Relaxed structures from a DFT study of RuO adsorbed on Ru(0001) precovered with 13.8 Zn per nm²

They can include metastable forms and reference structures, such as a clean host or a free molecule. Learned potentials proposed many of the starting structures, and made any amorphous part.

A slab (ORu65Zn14), relaxed in rev-vdW-DF2 with the first 32 atoms held:
80
Lattice="10.8425 0 0 -5.4212 9.3898 0 0 0 22.5" pbc="T T F"
Ru 0 1.565 6
Ru 2.711 1.565 6
Ru 5.421 1.565 6
Ru 8.132 1.565 6
Ru -1.355 3.912 6
Ru 1.355 3.912 6
Ru 4.066 3.912 6
Ru 6.777 3.912 6
Ru -2.711 6.26 6
Ru 0 6.26 6
Ru 2.711 6.26 6
Ru 5.421 6.26 6
Ru -4.066 8.607 6
Ru -1.355 8.607 6
Ru 1.355 8.607 6
Ru 4.066 8.607 6
Ru 1.355 0.783 8.138
Ru 4.066 0.783 8.138
Ru 6.777 0.783 8.138
Ru 9.487 0.783 8.138
Ru 0 3.13 8.138
Ru 2.711 3.13 8.138
Ru 5.421 3.13 8.138
Ru 8.132 3.13 8.138
Ru -1.355 5.477 8.138
Ru 1.355 5.477 8.138
Ru 4.066 5.477 8.138
Ru 6.777 5.477 8.138
Ru -2.711 7.825 8.138
Ru 0 7.825 8.138
Ru 2.711 7.825 8.138
Ru 5.421 7.825 8.138
Ru -1.348 3.91 10.25
Ru 6.783 3.901 10.25
Ru 5.429 6.259 10.247
Ru 0.008 1.56 10.264
Ru 2.716 1.561 10.266
Ru 5.429 1.56 10.261
Ru 8.141 1.557 10.256
Ru 1.364 3.91 10.267
Ru 4.072 3.908 10.266
Ru -2.702 6.253 10.27
Ru 0.006 6.257 10.254
Ru 2.717 6.258 10.27
Ru -4.064 8.604 10.277
Ru -1.35 8.605 10.266
Ru 1.36 8.605 10.251
Ru 4.07 8.609 10.251
Ru 6.788 0.787 12.348
Ru -0.006 3.132 12.337
Ru 8.14 3.14 12.332
Ru 4.105 5.501 12.347
Ru 0.002 7.82 12.339
Ru 1.358 0.786 12.366
Ru 4.072 0.784 12.353
Ru 9.496 0.755 12.358
Ru 2.717 3.13 12.37
Ru 5.423 3.133 12.359
Ru -1.34 5.475 12.357
Ru 1.363 5.478 12.363
Ru 6.774 5.48 12.355
Ru -2.703 7.82 12.366
Ru 2.732 7.829 12.358
Ru 5.402 7.809 12.38
Zn 8.179 1.533 14.521
Zn -0.025 1.551 14.523
Zn 1.326 3.902 14.518
Zn 6.844 3.905 14.53
Ru 5.633 6.342 14.516
Zn 2.701 6.412 14.545
Zn -1.286 8.644 14.542
Zn 1.399 8.648 14.505
Zn -4.098 8.65 14.547
Zn 2.712 1.551 14.564
Zn 5.459 1.576 14.551
Zn 4.085 3.845 14.578
Zn -1.333 3.893 14.552
Zn -2.636 6.251 14.584
Zn 0.018 6.282 14.56
O 4.236 5.631 15.572

A slab (ORu65Zn14), relaxed in rev-vdW-DF2 with the first 32 atoms held:
80
Lattice="10.8425 0 0 -5.4212 9.3898 0 0 0 22.5" pbc="T T F"
Ru 0 1.565 6
Ru 2.711 1.565 6
Ru 5.421 1.565 6
Ru 8.132 1.565 6
Ru -1.355 3.912 6
Ru 1.355 3.912 6
Ru 4.066 3.912 6
Ru 6.777 3.912 6
Ru -2.711 6.26 6
Ru 0 6.26 6
Ru 2.711 6.26 6
Ru 5.421 6.26 6
Ru -4.066 8.607 6
Ru -1.355 8.607 6
Ru 1.355 8.607 6
Ru 4.066 8.607 6
Ru 1.355 0.783 8.138
Ru 4.066 0.783 8.138
Ru 6.777 0.783 8.138
Ru 9.487 0.783 8.138
Ru 0 3.13 8.138
Ru 2.711 3.13 8.138
Ru 5.421 3.13 8.138
Ru 8.132 3.13 8.138
Ru -1.355 5.477 8.138
Ru 1.355 5.477 8.138
Ru 4.066 5.477 8.138
Ru 6.777 5.477 8.138
Ru -2.711 7.825 8.138
Ru 0 7.825 8.138
Ru 2.711 7.825 8.138
Ru 5.421 7.825 8.138
Ru 4.072 8.604 10.242
Ru 0.005 1.564 10.274
Ru 2.718 1.563 10.255
Ru 5.425 1.564 10.263
Ru 8.135 1.563 10.267
Ru -1.351 3.906 10.263
Ru 1.362 3.906 10.259
Ru 4.073 3.91 10.271
Ru 6.781 3.911 10.264
Ru -2.706 6.256 10.255
Ru 0.007 6.254 10.253
Ru 2.717 6.254 10.274
Ru 5.431 6.259 10.27
Ru -4.057 8.606 10.254
Ru -1.348 8.607 10.254
Ru 1.356 8.605 10.252
Ru 9.484 0.74 12.347
Ru 4.067 0.772 12.349
Ru 2.708 3.12 12.346
Ru -1.344 5.483 12.334
Ru -2.707 7.812 12.345
Ru -0.004 7.817 12.339
Ru 1.361 0.781 12.361
Ru 6.782 0.781 12.361
Ru 0.004 3.123 12.376
Ru 5.43 3.131 12.358
Ru 8.144 3.114 12.361
Ru 1.35 5.465 12.35
Ru 4.089 5.505 12.385
Ru 6.774 5.482 12.36
Ru 2.733 7.827 12.352
Ru 5.396 7.814 12.369
Zn 2.743 1.537 14.548
Zn 4.079 3.884 14.515
Zn -1.363 3.956 14.524
Zn 6.746 3.961 14.53
Zn -2.724 6.228 14.527
Zn -0.003 6.245 14.546
Zn -4.065 8.481 14.506
Ru 4.089 8.46 14.499
Zn 1.327 8.557 14.523
Zn 5.403 1.548 14.552
Zn 0.127 1.587 14.588
Zn 8.041 1.585 14.587
Zn 1.391 3.925 14.56
Zn 2.739 6.246 14.555
Zn -1.364 8.581 14.555
O 9.514 0.647 15.592

A slab (ORu65Zn14), relaxed in rev-vdW-DF2 with the first 32 atoms held:
80
Lattice="10.8425 0 0 -5.4212 9.3898 0 0 0 22.5" pbc="T T F"
Ru 0 1.565 6
Ru 2.711 1.565 6
Ru 5.421 1.565 6
Ru 8.132 1.565 6
Ru -1.355 3.912 6
Ru 1.355 3.912 6
Ru 4.066 3.912 6
Ru 6.777 3.912 6
Ru -2.711 6.26 6
Ru 0 6.26 6
Ru 2.711 6.26 6
Ru 5.421 6.26 6
Ru -4.066 8.607 6
Ru -1.355 8.607 6
Ru 1.355 8.607 6
Ru 4.066 8.607 6
Ru 1.355 0.783 8.138
Ru 4.066 0.783 8.138
Ru 6.777 0.783 8.138
Ru 9.487 0.783 8.138
Ru 0 3.13 8.138
Ru 2.711 3.13 8.138
Ru 5.421 3.13 8.138
Ru 8.132 3.13 8.138
Ru -1.355 5.477 8.138
Ru 1.355 5.477 8.138
Ru 4.066 5.477 8.138
Ru 6.777 5.477 8.138
Ru -2.711 7.825 8.138
Ru 0 7.825 8.138
Ru 2.711 7.825 8.138
Ru 5.421 7.825 8.138
Ru 4.073 3.907 10.248
Ru 4.076 8.604 10.247
Ru 0.002 1.567 10.271
Ru 2.718 1.559 10.265
Ru 5.427 1.561 10.263
Ru 8.133 1.566 10.25
Ru -1.347 3.911 10.252
Ru 1.362 3.908 10.255
Ru 6.781 3.911 10.254
Ru -2.706 6.259 10.261
Ru 0.007 6.26 10.268
Ru 2.717 6.256 10.271
Ru 5.43 6.252 10.252
Ru -4.063 8.6 10.276
Ru -1.348 8.603 10.266
Ru 1.361 8.602 10.267
Ru 2.713 3.126 12.337
Ru 5.435 3.132 12.347
Ru 8.147 3.125 12.333
Ru -1.356 5.466 12.337
Ru 2.755 7.839 12.345
Ru 1.36 0.784 12.364
Ru 4.073 0.778 12.356
Ru 6.783 0.773 12.361
Ru 9.49 0.77 12.356
Ru 0.01 3.141 12.362
Ru 1.361 5.476 12.362
Ru 4.084 5.485 12.357
Ru 6.763 5.49 12.356
Ru -2.706 7.817 12.363
Ru 0.007 7.823 12.372
Ru 5.403 7.809 12.381
Zn 2.777 1.603 14.54
Zn 5.445 1.592 14.549
Zn 8.16 1.624 14.532
Zn 4.123 3.926 14.507
Zn 6.771 3.964 14.521
Zn -2.738 6.243 14.524
Zn -0.025 6.235 14.52
Zn 2.846 6.173 14.545
Ru 4.243 8.741 14.517
Zn 0.034 1.625 14.578
Zn -1.36 3.936 14.554
Zn 1.388 3.913 14.558
Zn -4.045 8.555 14.551
Zn -1.37 8.611 14.566
Zn 1.305 8.654 14.578
O 2.923 7.894 15.573

A slab (ORu65Zn14), relaxed in rev-vdW-DF2 with the first 32 atoms held:
80
Lattice="10.8425 0 0 -5.4212 9.3898 0 0 0 22.5" pbc="T T F"
Ru 0 1.565 6
Ru 2.711 1.565 6
Ru 5.421 1.565 6
Ru 8.132 1.565 6
Ru -1.355 3.912 6
Ru 1.355 3.912 6
Ru 4.066 3.912 6
Ru 6.777 3.912 6
Ru -2.711 6.26 6
Ru 0 6.26 6
Ru 2.711 6.26 6
Ru 5.421 6.26 6
Ru -4.066 8.607 6
Ru -1.355 8.607 6
Ru 1.355 8.607 6
Ru 4.066 8.607 6
Ru 1.355 0.783 8.138
Ru 4.066 0.783 8.138
Ru 6.777 0.783 8.138
Ru 9.487 0.783 8.138
Ru 0 3.13 8.138
Ru 2.711 3.13 8.138
Ru 5.421 3.13 8.138
Ru 8.132 3.13 8.138
Ru -1.355 5.477 8.138
Ru 1.355 5.477 8.138
Ru 4.066 5.477 8.138
Ru 6.777 5.477 8.138
Ru -2.711 7.825 8.138
Ru 0 7.825 8.138
Ru 2.711 7.825 8.138
Ru 5.421 7.825 8.138
Ru 4.073 8.605 10.247
Ru 0.008 1.567 10.256
Ru 2.718 1.556 10.255
Ru 5.426 1.561 10.274
Ru 8.141 1.561 10.272
Ru -1.35 3.91 10.253
Ru 1.364 3.906 10.251
Ru 4.075 3.909 10.255
Ru 6.783 3.908 10.258
Ru -2.707 6.261 10.265
Ru 0.005 6.258 10.257
Ru 2.715 6.251 10.252
Ru 5.429 6.255 10.263
Ru -4.062 8.603 10.276
Ru -1.348 8.604 10.261
Ru 1.361 8.602 10.268
Ru 0.003 3.141 12.345
Ru 2.708 3.128 12.339
Ru 8.14 3.13 12.346
Ru -1.34 5.468 12.34
Ru 1.351 5.473 12.341
Ru 9.486 0.748 12.371
Ru 1.355 0.771 12.37
Ru 4.06 0.778 12.354
Ru 6.785 0.778 12.374
Ru 5.424 3.141 12.356
Ru 4.087 5.487 12.354
Ru 6.765 5.479 12.362
Ru -2.712 7.819 12.373
Ru -0.002 7.818 12.355
Ru 2.735 7.837 12.355
Ru 5.383 7.814 12.35
Zn 0.002 1.646 14.521
Zn 2.686 1.581 14.539
Zn 5.353 1.613 14.541
Zn 4.07 3.963 14.513
Zn 6.744 3.954 14.527
Zn -2.717 6.221 14.511
Zn -0.009 6.248 14.548
Zn 2.765 6.273 14.5
Zn 8.104 1.639 14.579
Zn -1.37 3.942 14.56
Zn 1.377 3.94 14.554
Zn -4.022 8.538 14.555
Zn -1.346 8.614 14.559
Zn 1.307 8.59 14.574
Ru 3.889 8.747 14.57
O 5.222 8.266 15.678
